Relaxed structures: amorphous SiO2/HfO2 with an oxide layer of 50% Ta and 50% Tm

Each slab has the added oxide between SiO2 below and HfO2 above. Learned potentials melted, quenched and relaxed it. DFT then relaxed only its middle, for up to 12 steps.

A slab (Hf24O112Si24Ta4Tm4), relaxed in r2SCAN:
168
Lattice="10.5 0 0 0 10.5 0 0 0 29" pbc="T T F"
O 4.544 0.043 5.134
O 7.251 0.693 5.05
O 0.292 7.362 5.081
O 1.915 9.595 5.206
O 9.718 9.804 5.166
O 3.735 7.748 5.275
O 5.562 2.706 5.524
O 0.119 4.393 5.499
Si 5.759 1.071 5.687
Si 0.486 8.895 5.65
Si 3.477 9.357 5.656
Si 8.717 0.44 5.782
O 9.642 1.796 5.78
O 4.323 5.068 5.78
Si 0.344 5.976 5.977
Si 3.5 6.407 6.237
Si 5.507 4.121 6.396
Si 10.071 3.192 6.493
O 6.832 5.11 6.527
O 1.92 6.02 6.455
O 9.479 6.137 6.907
O 5.866 0.78 7.283
O 8.721 3.647 7.258
O 0.529 8.757 7.285
O 3.595 9.379 7.284
O 8.28 10.356 7.253
Si 8.234 5.179 7.394
O 0.654 3.058 7.709
O 4.152 6.838 7.664
O 6.113 8.684 7.67
O 5.189 3.599 7.904
Si 6.819 10.139 7.937
Si 4.563 8.34 8.088
O 0.574 0.648 8.281
Si 0.458 9.596 8.657
Si 0.928 2.057 8.914
O 8.1 5.716 8.877
Si 5.649 3.369 9.44
O 2.415 2.112 9.467
O 6.824 2.243 9.534
O 1.75 9.198 9.517
O 6.881 10.211 9.543
O 4.265 8.572 9.676
O 9.732 9.481 9.749
O 6.176 4.736 10.13
O 0.03 2.366 10.203
Si 7.718 5.165 10.329
O 4.602 2.695 10.432
O 2.856 4.554 10.372
Si 6.908 0.977 10.521
Si 2.858 8.648 10.533
Si 3.043 2.953 10.703
O 8.481 3.817 10.739
O 2.392 7.119 10.873
O 8.533 1.044 11.059
Si 9.362 2.61 11.255
O 8.226 6.304 11.32
Si 9.33 9.947 11.258
Si 3.053 5.765 11.429
O 6.074 0.762 11.839
O 4.63 6.03 11.8
O 8.175 8.936 11.779
O 2.89 9.498 11.9
O 2.602 2.553 12.189
O 10.395 10.248 12.384
Si 8.179 7.445 12.465
O 9.845 2.845 12.717
O 2.328 5.267 12.78
Si 5.211 6.737 13.147
O 6.772 7.131 13.175
Si 5.769 1.263 13.387
Tm 0.973 1.71 13.445
O 5.423 2.805 13.366
O 9.509 7.386 13.393
O 4.429 8.074 13.453
O 4.44 0.417 13.878
Tm 0.7 6.023 13.884
Ta 3.223 9.496 13.867
Tm 3.708 3.801 14.028
O 7 0.764 14.319
O 1.666 10.429 14.344
O 4.851 5.713 14.353
O 1.667 7.874 14.375
Tm 10.336 9.221 14.548
O 9.844 0.982 14.871
O 1.885 2.983 14.902
O 10.219 4.996 15.464
O 2.328 5.59 15.495
O 7.222 5.265 15.612
O 8.491 9.437 15.696
Ta 8.294 0.735 15.774
O 3.482 9.079 15.829
O 4.527 3.348 16.035
O 7.33 2.554 16.188
Hf 5.58 6.108 16.21
Hf 2.271 7.379 16.363
O 6.269 7.891 16.381
Hf 1.293 4.049 16.453
Hf 8.587 4.318 16.54
O 0.292 7.998 16.622
O 10.095 2.903 16.835
Ta 5.754 2.845 17.283
Hf 4.96 8.998 17.316
O 4.009 7.145 17.372
O 5.294 0.965 17.461
O 8.747 0.751 17.843
O 5.431 4.884 17.809
O 1.256 5.826 17.887
O 9.008 5.765 17.955
O 1.317 0.509 18.061
O 1.736 3.277 18.334
O 7.597 3.622 18.389
Ta 10.274 7.33 18.359
Hf 10.483 1.862 18.525
O 6.347 9.546 18.808
O 3.72 9.531 18.879
O 8.941 8.398 19.038
O 5.026 2.788 19.214
O 1.243 8.173 19.174
Hf 5.006 0.622 19.528
Hf 8.198 10.191 19.517
Hf 1.872 10.025 19.618
Hf 5.015 4.726 19.743
Hf 1.368 4.754 19.658
Hf 8.519 4.778 19.708
O 10.141 3.49 19.804
O 10.157 0.578 20.139
O 3.228 5.522 20.099
O 10.259 6.066 20.135
O 6.726 5.704 20.204
O 3.156 0.995 20.293
O 6.845 1.018 20.278
O 1.482 4.778 21.849
O 4.982 4.776 21.847
O 8.479 4.778 21.85
O 1.484 10.029 21.846
O 4.98 10.025 21.848
O 8.479 10.028 21.845
O 1.482 2.055 22.042
O 4.981 2.052 22.042
O 8.48 2.054 22.041
O 1.48 7.303 22.04
O 4.981 7.3 22.042
O 8.48 7.303 22.041
Hf 3.23 0.938 22.333
Hf 6.73 0.937 22.332
Hf 10.231 0.94 22.329
Hf 3.23 6.187 22.33
Hf 6.73 6.187 22.333
Hf 10.23 6.189 22.333
Hf 1.482 3.523 23.433
Hf 4.982 3.522 23.431
Hf 8.481 3.523 23.432
Hf 1.482 8.773 23.429
Hf 4.981 8.771 23.431
Hf 8.481 8.774 23.428
O 3.232 4.814 23.803
O 6.729 4.814 23.805
O 10.231 4.817 23.805
O 3.23 10.064 23.805
O 6.731 10.064 23.804
O 10.23 10.066 23.798
O 3.231 2.373 23.859
O 6.732 2.373 23.858
O 10.231 2.375 23.857
O 3.23 7.623 23.855
O 6.731 7.623 23.858
O 10.231 7.626 23.857

A slab (Hf24O112Si24Ta4Tm4), relaxed in r2SCAN:
168
Lattice="10.5 0 0 0 10.5 0 0 0 29" pbc="T T F"
O 6.674 5.241 5.03
O 9.338 4.465 5.171
O 5.724 2.921 5.274
O 8.583 6.984 5.26
O 5.652 0.36 5.404
O 0.932 2.723 5.547
O 3.814 4.537 5.485
O 0.122 8.522 5.502
O 7.84 9.416 5.498
O 1.144 0.239 5.745
Si 5.435 4.437 5.729
Si 8.158 5.497 5.66
O 5.369 8.294 5.65
O 3.397 1.702 5.838
O 3.029 6.829 5.866
Si 9.041 8.372 5.916
Si 5.002 1.686 6.02
Si 0.051 3.935 6.125
Si 6.322 9.556 6.064
Si 1.845 1.586 6.247
O 1.177 5.092 6.347
Si 1.333 9.261 6.348
Si 2.759 5.348 6.448
O 2.973 9.179 6.391
Si 4.019 7.942 6.482
O 5.596 4.886 7.291
O 8.157 5.403 7.287
O 9.838 3.473 7.519
O 8.956 8.503 7.538
O 5.412 1.902 7.566
O 6.14 9.698 7.682
O 1.737 1.59 7.867
O 4.577 7.365 7.919
O 0.969 8.95 7.905
O 3.217 5.222 8.031
Si 8.679 4.283 8.338
Si 4.744 5.787 8.344
O 9.903 0.354 8.6
Si 9.995 9.21 8.55
O 7.448 3.324 8.796
Si 6.246 2.22 8.925
Si 0.636 1.345 9.106
Si 6.375 9.735 9.282
O 6.741 0.8 9.556
O 9.174 5.164 9.57
O 5.324 5.676 9.796
O 7.557 8.775 9.828
O 10.332 2.525 9.97
O 5.213 2.845 10.001
O 10.056 8.717 10.086
O 5.075 9.18 10.087
O 1.635 0.771 10.268
Si 8.706 8.504 10.967
Si 8.792 5.386 11.118
Si 5.77 5.523 11.329
O 8.776 6.949 11.439
O 7.265 4.927 11.457
O 3.146 8.051 11.478
Si 4.732 8.443 11.494
Si 4.869 2.835 11.576
Si 10.079 2.808 11.578
Si 2.081 1.3 11.743
O 3.425 2.181 11.769
O 9.839 4.406 11.886
O 5.666 7.059 11.885
O 4.826 4.418 12.061
O 8.788 2.076 12.224
O 0.912 2.277 12.335
O 8.402 9.378 12.264
O 5.992 2.078 12.451
O 2.281 0.004 12.662
O 5.128 9.311 12.755
O 0.529 7.624 13.018
Ta 2.126 8.618 13.002
Ta 7.48 1.741 13.616
Tm 6.953 8.614 13.6
O 3.072 7.684 14.213
O 8.58 7.127 14.321
O 6.668 0.214 14.394
O 0.991 9.453 14.668
O 9.127 0.983 14.766
O 7.076 3.063 14.779
Ta 10.241 7.56 14.822
Ta 0.09 0.346 15.622
O 0.952 2.055 15.58
O 3.108 4.671 15.555
O 0.538 6.01 15.568
O 5.604 6.034 15.697
O 6.533 8.564 15.743
Tm 5.191 3.794 15.777
Tm 3.437 6.787 16.041
O 4.548 1.753 16.092
Hf 1.304 3.979 16.102
O 9.587 8.947 16.077
Hf 5.52 10.492 16.145
O 4.015 9.252 16.242
Si 6.282 7.212 16.564
O 7.597 6.982 17.484
O 7.506 0.234 17.597
O 10.225 0.384 17.579
O 2.238 3.397 17.7
O 10.308 4.049 17.653
O 5.109 7.449 17.726
O 2.342 7.515 17.716
O 7.639 3.938 17.841
O 2.415 0.327 17.927
O 4.964 3.645 17.862
O 4.962 0.236 18.131
Tm 8.765 2.113 18.073
Hf 8.922 9.064 18.085
Hf 3.678 2.013 18.244
O 10.021 7.277 18.174
Hf 8.894 5.511 18.323
Hf 3.505 9.11 18.278
Hf 6.208 3.847 19.434
Hf 1.146 7.184 19.42
O 7.369 8.894 19.418
Hf 6.394 0.251 19.511
Hf 1.011 0.379 19.455
Hf 1.1 3.802 19.46
Hf 6.126 7.164 19.549
O 7.364 2.013 19.619
O 2.106 5.493 19.553
O 7.466 5.614 19.732
O 2.045 9.048 19.74
O 2.219 2.062 19.784
O 10.141 2.064 19.772
O 9.977 9.39 19.765
O 4.878 2.059 19.911
O 10.101 5.399 19.932
O 4.966 5.538 19.936
O 4.825 8.925 19.921
O 0.757 0.291 21.57
O 6.006 0.282 21.566
O 0.751 3.8 21.567
O 6 3.786 21.561
O 0.759 7.305 21.578
O 6.007 7.281 21.569
O 3.476 0.289 21.762
O 8.726 0.29 21.766
O 3.47 3.789 21.753
O 8.723 3.795 21.76
O 3.477 7.292 21.765
O 8.729 7.294 21.773
Hf 4.587 2.04 22.043
Hf 9.836 2.044 22.047
Hf 4.59 5.538 22.044
Hf 4.592 9.039 22.049
Hf 9.841 5.544 22.056
Hf 9.845 9.044 22.061
Hf 7.248 3.788 23.149
Hf 2.003 0.293 23.155
Hf 7.252 0.287 23.154
Hf 2.003 3.792 23.15
Hf 2.008 7.294 23.16
Hf 7.254 7.287 23.157
O 5.951 2.039 23.519
O 0.702 2.051 23.521
O 0.71 5.548 23.53
O 5.955 5.532 23.522
O 5.957 9.036 23.527
O 0.708 9.052 23.541
O 3.146 2.043 23.572
O 8.393 2.04 23.572
O 3.152 5.538 23.571
O 8.398 5.537 23.581
O 3.152 9.044 23.578
O 8.398 9.04 23.583

A slab (Hf24O112Si24Ta4Tm4), relaxed in r2SCAN:
168
Lattice="10.5 0 0 0 10.5 0 0 0 29" pbc="T T F"
O 9.456 5.36 5.048
O 4.896 7.964 5.043
O 6.75 5.894 5.069
O 4.37 0.25 5.344
O 0.571 7.324 5.344
O 1.628 4.806 5.43
O 2.514 9.02 5.445
O 4.18 5.397 5.501
Si 5.356 6.507 5.662
O 6.089 2.103 5.81
O 3.513 2.834 5.789
Si 0.357 5.767 5.783
Si 4.083 9.208 5.768
O 0.042 10.028 5.798
Si 8.049 5.33 5.874
Si 1.043 8.726 6.004
Si 3.06 4.377 6.102
Si 4.574 1.642 6.162
O 7.927 3.803 6.383
O 8.487 1.21 6.579
Si 7.349 2.369 6.791
Si 9.803 0.37 7.002
O 8.207 6.273 7.195
O 5.62 6.753 7.245
O 4.476 9.098 7.349
O 0.142 5.611 7.404
O 1.114 8.47 7.597
O 0.369 1.413 7.706
O 2.906 4.525 7.726
O 4.504 1.344 7.766
O 9.441 9.755 8.13
Si 4.758 7.742 8.182
O 6.78 2.412 8.327
Si 9.351 6.058 8.309
O 3.315 7.041 8.349
Si 0.017 8.71 8.754
Si 3.101 5.545 8.943
Si 5.534 1.598 8.974
O 9.713 7.417 9.142
Si 0.122 1.145 9.402
O 5.708 8.042 9.421
O 9.065 5.071 9.528
O 5.924 0.186 9.593
O 4.39 5.046 9.802
O 1.762 5.702 9.858
O 0.687 9.783 9.923
O 9.224 1.108 10.133
O 1.228 1.918 10.217
O 4.942 2.477 10.158
Si 5.989 9.296 10.414
Si 4.378 3.799 10.861
Si 8.817 4.872 11.125
O 7.404 9.306 11.119
O 7.281 4.383 11.176
O 2.87 3.62 11.266
Si 1.794 6.401 11.326
O 0.873 7.742 11.346
O 4.74 9.171 11.453
O 9.746 3.619 11.569
O 3.287 6.881 11.635
Si 0.92 9.344 11.598
Ta 1.115 3.166 11.729
Tm 8.307 0.419 11.985
O 5.081 3.928 12.3
O 1.168 5.279 12.316
O 9.04 6.013 12.273
Si 4.483 7.781 12.268
O 5.818 6.981 12.425
O 2.272 9.813 12.355
O 10.19 9.932 12.442
Si 6.648 3.844 12.558
O 7.29 2.35 12.916
O 1.135 2.249 13.192
Tm 7.412 7.024 13.719
O 3.886 8.272 13.73
O 8.188 9.212 13.698
O 7.101 4.683 13.869
Si 2.527 9.191 13.882
Hf 10.431 5.623 13.986
O 1.14 8.384 14.128
Ta 9.835 9.168 14.55
Hf 8.034 2.975 14.815
O 9.502 7.227 14.765
O 9.605 4.127 14.866
O 1.585 5.55 14.969
O 0.399 0.245 15.132
O 3.019 10.091 15.137
O 8.473 1.06 15.158
O 6.309 7.103 15.522
O 4.332 4.929 15.654
Tm 4.917 8.692 15.895
O 6.416 10.122 15.94
Si 7.874 0.072 16.315
O 2.848 2.054 16.338
O 6.778 3.248 16.255
Ta 2.834 5.657 16.342
O 2.993 7.567 16.284
Ta 1.758 0.58 16.375
O 9.022 9.32 16.411
Tm 6.101 5.394 16.785
O 1.528 9.569 17.637
O 7.846 0.9 17.745
O 2.046 4.482 17.663
O 4.327 6.351 17.934
O 8.321 6.655 17.907
O 1.09 6.853 18.045
O 4.505 9.123 17.962
O 1.179 1.526 18.05
O 4.649 1.327 18.22
Hf 6.367 2.468 18.173
Hf 9.844 7.837 18.157
O 4.808 3.832 18.343
Hf 3.006 2.703 18.396
Hf 2.89 8.043 18.392
O 7.256 4.198 18.572
O 9.763 9.499 19.227
O 9.972 4.377 19.525
Hf 1.067 0.246 19.618
Hf 1.146 5.304 19.568
Hf 8.268 5.506 19.612
Hf 4.681 10.368 19.611
Hf 8.141 0.19 19.721
Hf 4.51 5.376 19.702
O 6.511 9.572 19.773
O 2.804 9.43 19.884
O 6.612 1.694 20.045
O 2.805 4.128 19.97
O 9.907 6.916 20.028
O 2.807 1.467 20.062
O 6.333 6.295 20.097
O 2.927 6.735 20.057
O 9.892 1.329 20.174
O 1.145 0.325 21.75
O 4.655 0.325 21.751
O 8.146 0.323 21.754
O 1.145 5.575 21.75
O 4.652 5.576 21.752
O 8.146 5.572 21.754
O 1.144 2.849 21.943
O 4.647 2.85 21.944
O 1.147 8.1 21.942
O 4.649 8.1 21.946
O 8.147 8.099 21.948
O 8.144 2.848 21.95
Hf 2.897 1.736 22.234
Hf 6.396 1.733 22.239
Hf 9.894 1.734 22.236
Hf 2.897 6.986 22.234
Hf 6.398 6.983 22.238
Hf 9.896 6.984 22.235
Hf 1.146 4.32 23.332
Hf 4.647 4.319 23.334
Hf 8.145 4.319 23.337
Hf 1.148 9.57 23.332
Hf 4.65 9.57 23.334
Hf 8.148 9.569 23.337
O 2.898 0.362 23.702
O 6.397 0.36 23.713
O 9.897 0.362 23.709
O 2.895 5.612 23.704
O 6.396 5.61 23.711
O 9.895 5.612 23.708
O 2.894 3.172 23.758
O 6.393 3.169 23.764
O 9.897 3.171 23.761
O 2.897 8.422 23.759
O 6.398 8.419 23.763
O 9.9 8.421 23.76

A slab (Hf24O112Si24Ta4Tm4), relaxed in r2SCAN:
168
Lattice="10.5 0 0 0 10.5 0 0 0 30" pbc="T T F"
O 3.771 7.743 5.459
O 9.585 5.311 5.563
O 9.933 0.17 5.737
O 9.465 2.635 5.686
O 1.26 6.575 5.736
O 5.697 9.625 5.74
O 1.648 9.165 5.837
O 7.476 1.032 6.1
O 9.752 8.157 6.116
O 6.062 6.858 6.23
Si 2.315 7.725 6.155
Si 5.131 8.196 6.246
Si 10.224 6.617 6.301
O 4.958 1.707 6.436
Si 9.016 1.282 6.454
Si 9.757 3.975 6.491
Si 0.182 9.459 6.453
Si 6.038 0.501 6.563
O 5.662 4.224 6.805
O 0.708 3.971 7.208
Si 4.71 3.021 7.375
O 3.136 3.356 7.402
Si 5.891 5.716 7.404
O 8.655 4.036 7.679
O 2.402 7.455 7.766
O 4.741 8.423 7.817
O 9.818 6.382 7.872
O 0.458 9.829 8.029
O 6.136 0.165 8.122
O 9.345 1.273 8.074
Si 1.774 3.389 8.273
O 4.539 5.926 8.296
O 7.151 5.95 8.393
Si 8.667 5.42 8.513
Si 3.788 7.325 8.572
O 1.317 1.88 8.704
Si 0.189 0.711 8.863
O 5.104 2.772 8.919
O 1.696 4.445 9.425
Si 6.842 10.335 9.534
O 8.246 9.486 9.581
O 9.216 5.437 10.053
O 3.738 7.607 10.145
O 5.765 9.389 10.205
O 10.379 0.244 10.427
O 7.13 1.155 10.396
Si 4.715 3.098 10.526
O 10.112 7.961 10.668
Si 9.336 9.385 10.794
O 3.66 4.311 10.944
Si 1.996 4.485 11
Si 4.68 8.595 11.023
Si 10.073 6.373 11.091
O 4.064 1.744 11.202
O 6.16 3.42 11.183
O 1.127 5.865 11.361
Si 7.211 2.22 11.613
O 3.67 9.665 11.639
O 1.383 3.281 11.826
O 8.729 2.723 11.898
O 5.573 7.723 12.054
Si 3.699 0.632 12.327
O 8.798 9.657 12.284
Tm 0.086 1.806 12.358
O 9.181 6.286 12.444
O 2.086 0.699 12.813
O 6.787 1.704 13.073
Si 5.894 7.835 13.628
O 4.47 0.584 13.692
O 1.795 8.584 13.678
Si 8.531 6.376 13.907
O 6.904 6.577 13.919
O 0.029 0.06 13.99
Si 1.583 10.143 14.001
O 1.309 5.613 14.223
O 4.375 8.043 14.217
O 10.226 2.872 14.277
O 6.666 9.139 14.268
Tm 7.95 2.818 14.367
Hf 8.689 9.689 14.406
Ta 2.655 7.029 14.564
O 8.858 4.974 14.676
O 9.236 7.626 14.691
Ta 0.298 4.395 15.211
O 3.822 5.829 15.326
O 8.405 0.968 15.352
Tm 4.917 10.122 15.468
O 2.228 10.471 15.471
O 6.742 2.926 16.1
O 2.071 7.546 16.234
O 3.957 1.839 16.307
O 1.454 3.345 16.258
O 9.188 9.368 16.495
Tm 10.383 7.682 16.732
Hf 1.896 1.462 16.805
O 10.309 5.42 16.844
O 4.877 8.331 16.788
O 6.498 10.385 17.046
Ta 5.234 2.953 17.122
Hf 3.866 6.412 17.328
Hf 8.458 0.612 17.369
O 4.913 4.722 17.424
O 0.135 1.002 17.779
Hf 6.199 8.747 18.245
O 2.421 5.608 18.343
O 8.048 2.199 18.541
O 7.579 7.17 18.516
O 2.638 1.147 18.602
Hf 0.565 5.165 18.73
O 0.485 7.419 18.746
O 5.176 2.203 18.824
O 4.781 7.2 18.953
O 7.939 9.866 19.179
O 0.665 3.298 19.28
O 5.195 9.733 19.724
Hf 0.868 1.462 19.823
O 9.505 5.437 20.015
Hf 4.194 0.994 20.084
O 6.993 4.672 20.11
Ta 7.834 6.343 20.155
O 2.708 9.441 20.233
Hf 7.596 2.764 20.334
O 0.031 10.062 20.307
Hf 1.008 8.3 20.453
Hf 4.204 8.087 20.596
Hf 8.658 9.86 20.943
O 6.11 1.625 21.033
O 9.275 1.587 20.957
O 2.535 1.669 21.019
O 2.52 7.042 21.042
O 6.286 7.301 21.047
O 9.331 7.822 20.957
O 0.815 3.243 22.662
O 4.321 3.242 22.656
O 7.819 3.243 22.659
O 0.82 8.493 22.672
O 4.322 8.494 22.672
O 7.823 8.496 22.674
O 0.819 0.716 22.86
O 4.319 0.714 22.859
O 7.819 0.715 22.866
O 0.821 5.967 22.86
O 4.321 5.968 22.855
O 7.82 5.97 22.861
Hf 2.57 1.832 23.142
Hf 6.069 1.83 23.144
Hf 9.569 1.833 23.148
Hf 2.571 7.085 23.153
Hf 6.07 7.085 23.152
Hf 9.571 7.086 23.154
Hf 0.819 4.496 24.246
Hf 4.319 4.495 24.241
Hf 7.818 4.494 24.244
Hf 0.819 9.749 24.255
Hf 4.319 9.749 24.256
Hf 7.82 9.747 24.259
O 2.571 3.203 24.611
O 6.068 3.201 24.613
O 9.566 3.203 24.619
O 2.57 8.455 24.626
O 6.071 8.453 24.628
O 9.572 8.455 24.629
O 2.569 0.399 24.677
O 6.066 0.396 24.68
O 9.57 0.398 24.681
O 2.571 5.643 24.674
O 6.067 5.642 24.673
O 9.569 5.643 24.674

A slab (Hf24O112Si24Ta4Tm4), relaxed in r2SCAN:
168
Lattice="10.5 0 0 0 10.5 0 0 0 30" pbc="T T F"
O 0.125 0.099 5.49
O 0.422 7.996 5.547
O 2.744 9.601 5.697
O 8.546 9.056 5.793
O 8.246 1.367 5.914
Si 1.164 9.407 5.955
O 7.656 3.997 6.098
O 8.871 6.288 6.057
Si 9.131 0.048 6.196
Si 9.46 7.758 6.277
O 4.395 0.877 6.646
O 6.388 6.367 6.634
O 4.925 8.612 6.711
Si 7.702 5.45 6.833
Si 7.792 2.586 6.904
Si 3.871 9.848 6.881
O 3.899 6.18 7.354
Si 5.206 7.167 7.394
O 3.931 3.467 7.458
O 6.352 2.299 7.557
O 1.158 9.436 7.567
Si 4.771 2.083 7.69
O 9.299 10.493 7.826
O 9.624 7.905 7.913
O 8.867 2.793 8.115
Si 3.706 4.853 8.29
O 7.91 5.144 8.438
Si 10.282 9.322 8.373
O 3.472 9.816 8.469
O 2.251 5.004 8.988
O 5.641 7.363 8.959
O 4.45 1.598 9.203
Si 8.786 3.986 9.226
O 10.297 4.421 9.504
O 4.83 4.945 9.481
Si 3.921 0.176 9.779
Si 1.305 4.22 10.017
O 10.268 9.29 9.989
O 1.936 2.744 10.083
Si 5.344 6.329 10.162
O 7.637 9.544 10.544
O 8.094 3.531 10.574
O 5.116 9.982 10.618
O 2.716 0.423 10.82
O 6.678 6.056 11.053
Si 9.115 9.228 11.133
O 4.191 6.844 11.219
O 6.714 1.465 11.376
Si 2.183 1.84 11.43
Si 6.488 10.351 11.374
O 1.327 4.798 11.512
Si 7.549 2.743 11.861
O 0.667 1.686 11.953
O 9.093 7.848 11.971
O 9.354 10.374 12.205
O 3.108 2.455 12.584
O 6.638 3.87 12.617
Si 6.749 5.479 12.554
Si 9.947 1.206 12.839
O 8.777 2.347 12.835
Si 4.025 6.735 12.824
O 6.488 9.891 12.914
Si 1.301 5.168 13.062
O 0.231 6.323 13.204
O 2.918 5.607 13.316
O 8.018 5.988 13.447
O 5.475 6.143 13.36
Si 9.318 7.064 13.364
O 3.677 8.119 13.564
O 1.106 4.041 14.195
O 10.443 0.832 14.305
Tm 3.134 3.446 14.453
Si 6.723 9.868 14.525
O 9.394 7.787 14.768
O 6.7 8.363 15.017
O 7.932 0.26 15.082
O 5.318 10.477 15.203
O 5.555 4.398 15.38
Ta 3.362 8.297 15.486
Tm 6.515 6.425 15.561
O 1.665 7.803 15.723
Ta 9.647 0.779 16.028
O 4.436 7.007 16.137
O 3.842 2.168 16.159
O 3.11 4.604 16.418
O 0.608 1.894 16.497
O 8.612 2.342 16.706
Tm 10.29 3.828 16.682
Hf 10.061 7.536 16.664
O 8.243 6.202 16.795
O 9.929 9.622 16.814
O 3.365 9.723 16.817
Ta 4.821 0.645 16.899
O 0.481 5.804 16.901
Ta 4.798 3.833 16.953
O 5.968 2.217 17.333
O 6.138 4.646 18.183
Tm 2.212 5.843 18.199
O 6.092 10.419 18.192
O 1.048 7.895 18.371
O 1.03 3.783 18.502
Hf 7.746 2.385 18.595
O 8.87 4.131 18.624
O 6.458 7.623 18.631
O 3.753 0.816 18.653
O 3.712 3.901 18.736
O 9.017 7.702 18.659
O 1.222 0.608 18.798
O 8.692 0.589 18.753
Hf 7.721 5.968 18.837
O 3.577 7.62 18.763
Hf 2.385 9.335 18.943
Hf 7.615 9.279 19.07
Hf 2.289 2.317 19.159
O 6.194 2.353 19.99
O 0.963 5.841 20.088
Hf 5.088 0.604 20.225
Hf 10.257 0.597 20.222
Hf 10.294 4.131 20.195
Hf 5.066 4.224 20.236
Hf 5.002 7.528 20.154
Hf 10.431 7.586 20.18
O 6.302 5.824 20.394
O 8.925 2.382 20.544
O 1.001 9.305 20.491
O 6.262 9.405 20.525
O 0.942 2.378 20.619
O 8.963 5.881 20.585
O 3.703 9.45 20.572
O 8.958 9.356 20.649
O 3.692 2.304 20.708
O 3.793 5.813 20.658
O 4.847 0.608 22.298
O 10.1 0.609 22.31
O 4.848 4.115 22.303
O 10.099 4.111 22.311
O 4.847 7.607 22.3
O 10.1 7.606 22.31
O 2.321 0.608 22.496
O 7.572 0.609 22.5
O 2.318 4.111 22.49
O 7.573 4.11 22.5
O 2.317 7.605 22.496
O 7.571 7.609 22.502
Hf 3.437 2.36 22.778
Hf 8.69 2.359 22.79
Hf 3.438 5.859 22.782
Hf 8.69 5.861 22.794
Hf 3.435 9.357 22.78
Hf 8.688 9.359 22.792
Hf 0.855 0.607 23.891
Hf 6.098 0.608 23.884
Hf 0.856 4.108 23.891
Hf 6.101 4.109 23.887
Hf 0.853 7.606 23.894
Hf 6.097 7.608 23.888
O 2.002 2.361 24.307
O 4.805 2.36 24.252
O 7.246 2.359 24.311
O 10.059 2.359 24.265
O 2.002 5.854 24.314
O 4.803 5.867 24.261
O 7.245 5.857 24.316
O 10.057 5.864 24.27
O 2.003 9.355 24.313
O 4.804 9.36 24.253
O 7.246 9.359 24.316
O 10.06 9.36 24.263
